Relaxed structures: P-3m1 Rb2PtC2(10-10) on Fd-3m Si(110)

3 cells of Rb2PtC2(10-10) on 4 of Si(110), with [1-213] along [1-10]; the film is strained by +3.4% and −3.2% in the plane and +0.5% along its normal. The learned potential PET-MAD placed the film on the substrate, for up to three pairs of terminations. DFT then relaxed up to 6 Å on each side of the interface, with the rest of the substrate held and the rest of the film rigid, and the same atoms of each slab alone.

The interface (30 C, 8 H, 15 Pt, 30 Rb and 96 Si atoms), relaxed in r2SCAN+rVV10:
179
Lattice="-7.6806 0 0 -3.8403 -10.862 0 0 0 60.48" pbc="T T F"
H -7.673 -8.639 6.676
H -3.832 -8.639 6.676
H -9.589 -6.282 6.676
H -5.749 -6.282 6.676
H -7.673 -3.208 6.676
H -3.832 -3.208 6.676
H -5.749 -0.851 6.676
H -1.909 -0.851 6.676
Si -9.593 -10.842 7.891
Si -5.753 -10.842 7.891
Si -7.672 -9.507 7.892
Si -3.832 -9.507 7.892
Si -5.753 -5.411 7.891
Si -1.913 -5.411 7.891
Si -7.672 -4.076 7.892
Si -3.832 -4.076 7.892
Si -7.675 -8.139 9.792
Si -3.834 -8.139 9.792
Si -9.594 -6.785 9.79
Si -5.754 -6.785 9.79
Si -7.675 -2.708 9.792
Si -3.835 -2.708 9.792
Si -5.754 -1.354 9.79
Si -1.913 -1.354 9.79
Si -9.598 -10.858 11.706
Si -5.758 -10.858 11.706
Si -7.677 -9.503 11.704
Si -3.836 -9.503 11.704
Si -9.598 -5.427 11.706
Si -5.758 -5.427 11.706
Si -7.677 -4.072 11.704
Si -3.836 -4.072 11.704
Si -7.681 -8.146 13.619
Si -3.84 -8.146 13.619
Si -9.601 -6.789 13.619
Si -5.76 -6.789 13.619
Si -7.681 -2.716 13.619
Si -3.84 -2.716 13.619
Si -5.76 -1.358 13.619
Si -1.92 -1.358 13.619
Si -7.681 -9.504 15.539
Si -3.84 -9.504 15.539
Si -5.76 -5.431 15.539
Si -1.92 -5.431 15.539
Si -7.681 -4.073 15.539
Si -3.84 -4.073 15.539
Si -5.76 0 15.539
Si -1.92 0 15.539
Si -7.681 -8.146 17.459
Si -3.84 -8.146 17.459
Si -9.601 -6.789 17.459
Si -5.76 -6.789 17.459
Si -7.681 -2.716 17.459
Si -3.84 -2.716 17.459
Si -5.76 -1.358 17.459
Si -1.92 -1.358 17.459
Si -7.681 -9.504 19.379
Si -3.84 -9.504 19.379
Si -5.76 -5.431 19.379
Si -1.92 -5.431 19.379
Si -7.681 -4.073 19.379
Si -3.84 -4.073 19.379
Si -5.76 0 19.379
Si -1.92 0 19.379
Si -7.681 -8.146 21.3
Si -3.84 -8.146 21.3
Si -9.601 -6.789 21.3
Si -5.76 -6.789 21.3
Si -7.681 -2.716 21.3
Si -3.84 -2.716 21.3
Si -5.76 -1.358 21.3
Si -1.92 -1.358 21.3
Si -7.681 -9.504 23.22
Si -3.84 -9.504 23.22
Si -5.76 -5.431 23.22
Si -1.92 -5.431 23.22
Si -7.681 -4.073 23.22
Si -3.84 -4.073 23.22
Si -5.76 0 23.22
Si -1.92 0 23.22
Si -7.692 -8.135 25.128
Si -3.844 -8.137 25.133
Si -7.689 -2.709 25.137
Si -3.847 -2.705 25.138
Si -9.608 -6.764 25.172
Si -5.768 -6.775 25.166
Si -5.769 -1.343 25.169
Si -1.929 -1.336 25.17
Si -7.708 -9.509 27.05
Si -5.775 -10.858 27.117
Si -3.845 -9.513 27.058
Si -9.607 -5.453 27.142
Si -5.768 -5.461 27.13
Si -7.682 -4.09 27.061
Si -3.854 -4.094 27.058
Si -5.777 -0.03 27.137
Si -7.73 -7.691 28.475
Si -3.859 -7.723 28.517
Si -7.693 -2.265 28.476
Si -3.88 -2.292 28.5
Si -5.796 -6.62 29.225
Si -1.959 -1.175 29.189
Si -9.635 -6.582 29.262
Si -5.777 -1.161 29.26
Rb -8.159 -9.093 31.873
Rb -4.054 -5.135 31.992
Rb -7.956 -1.589 32.199
C -5.836 -10.44 33.801
C -4.884 -9.585 33.768
Pt -3.421 -8.22 33.764
C -9.646 -6.853 33.767
C -8.721 -5.968 33.764
Pt -7.275 -4.588 33.8
C -5.814 -3.224 33.82
C -4.883 -2.345 33.802
Pt -3.444 -0.957 33.809
Rb -6.421 -7.436 35.265
Rb -2.572 -3.811 35.327
Rb -6.391 -0.159 35.345
Rb -10.013 -7.246 36.856
Rb -6.182 -3.637 36.88
Rb -2.329 0 36.876
Pt -9.209 -10.092 38.434
C -7.718 -8.748 38.435
C -6.861 -7.82 38.432
Pt -5.369 -6.472 38.434
C -3.878 -5.128 38.435
C -3.02 -4.199 38.432
Pt -1.528 -2.851 38.434
C -7.718 -1.507 38.435
C -6.861 -0.579 38.432
Rb -4.518 -9.292 40.001
Rb -8.358 -5.671 40.001
Rb -4.518 -2.051 40.001
Rb -8.15 -9.108 41.526
Rb -4.31 -5.488 41.526
Rb -8.15 -1.867 41.526
C -5.798 -10.559 43.095
C -4.94 -9.63 43.092
Pt -3.448 -8.282 43.094
C -9.638 -6.938 43.095
C -8.781 -6.01 43.092
Pt -7.289 -4.662 43.094
C -5.798 -3.317 43.095
C -4.94 -2.389 43.092
Pt -3.448 -1.041 43.094
Rb -6.438 -7.482 44.661
Rb -2.598 -3.861 44.661
Rb -6.438 -0.24 44.661
Rb -10.071 -7.298 46.186
Rb -6.23 -3.677 46.186
Rb -2.39 -0.057 46.186
Pt -9.209 -10.092 47.754
C -7.718 -8.748 47.755
C -6.861 -7.82 47.752
Pt -5.369 -6.472 47.754
C -3.878 -5.128 47.755
C -3.02 -4.199 47.752
Pt -1.528 -2.851 47.754
C -7.718 -1.507 47.755
C -6.861 -0.579 47.752
Rb -4.543 -9.307 49.314
Rb -8.383 -5.686 49.314
Rb -4.543 -2.065 49.314
Rb -8.183 -9.158 50.792
Rb -4.343 -5.538 50.792
Rb -8.183 -1.917 50.792
C -5.714 -10.481 52.385
C -4.787 -9.613 52.363
Pt -3.327 -8.235 52.4
C -9.554 -6.861 52.385
C -8.627 -5.992 52.363
Pt -7.168 -4.614 52.4
C -5.714 -3.24 52.385
C -4.787 -2.372 52.363
Pt -3.328 -0.993 52.4
Rb -6.58 -7.698 53.827
Rb -2.74 -4.077 53.827
Rb -6.58 -0.456 53.827

The strained slab of P-3m1 Rb2PtC2(10-10) alone (30 C, 15 Pt and 30 Rb atoms), relaxed in r2SCAN+rVV10:
75
Lattice="-7.6806 0 0 -3.8403 -10.862 0 0 0 34.56" pbc="T T F"
Rb -8.055 -8.926 6.545
Rb -4.215 -5.305 6.545
Rb -8.055 -1.684 6.545
C -5.948 -10.57 7.981
C -5.016 -9.703 7.953
Pt -3.559 -8.329 7.965
C -9.788 -6.95 7.981
C -8.856 -6.083 7.954
Pt -7.4 -4.708 7.965
C -5.948 -3.329 7.981
C -5.016 -2.462 7.954
Pt -3.559 -1.088 7.965
Rb -6.426 -7.449 9.577
Rb -2.585 -3.828 9.578
Rb -6.426 -0.208 9.578
Rb -10.049 -7.284 11.057
Rb -6.209 -3.663 11.057
Rb -2.369 -0.043 11.057
Pt -9.212 -10.104 12.624
C -7.721 -8.76 12.626
C -6.864 -7.832 12.622
Pt -5.372 -6.483 12.624
C -3.881 -5.139 12.626
C -3.023 -4.211 12.622
Pt -1.531 -2.862 12.624
C -7.721 -1.519 12.626
C -6.864 -0.59 12.622
Rb -4.521 -9.303 14.191
Rb -8.362 -5.683 14.191
Rb -4.521 -2.062 14.191
Rb -8.154 -9.12 15.717
Rb -4.313 -5.499 15.717
Rb -8.154 -1.878 15.717
C -5.801 -10.57 17.286
C -4.944 -9.642 17.282
Pt -3.452 -8.293 17.284
C -9.642 -6.95 17.286
C -8.784 -6.021 17.282
Pt -7.292 -4.673 17.284
C -5.801 -3.329 17.286
C -4.944 -2.401 17.282
Pt -3.452 -1.052 17.284
Rb -6.442 -7.493 18.851
Rb -2.601 -3.872 18.851
Rb -6.442 -0.252 18.851
Rb -10.074 -7.309 20.377
Rb -6.234 -3.689 20.377
Rb -2.393 -0.068 20.377
Pt -9.212 -10.104 21.944
C -7.721 -8.76 21.946
C -6.864 -7.832 21.942
Pt -5.372 -6.483 21.944
C -3.881 -5.139 21.946
C -3.023 -4.211 21.942
Pt -1.531 -2.862 21.944
C -7.721 -1.519 21.946
C -6.864 -0.59 21.942
Rb -4.546 -9.318 23.505
Rb -8.386 -5.697 23.505
Rb -4.546 -2.077 23.505
Rb -8.186 -9.17 24.983
Rb -4.346 -5.549 24.983
Rb -8.186 -1.928 24.983
C -5.717 -10.493 26.575
C -4.79 -9.624 26.553
Pt -3.331 -8.246 26.59
C -9.557 -6.872 26.575
C -8.63 -6.004 26.553
Pt -7.171 -4.625 26.59
C -5.717 -3.251 26.575
C -4.79 -2.383 26.553
Pt -3.331 -1.005 26.59
Rb -6.583 -7.709 28.018
Rb -2.743 -4.088 28.018
Rb -6.583 -0.468 28.018
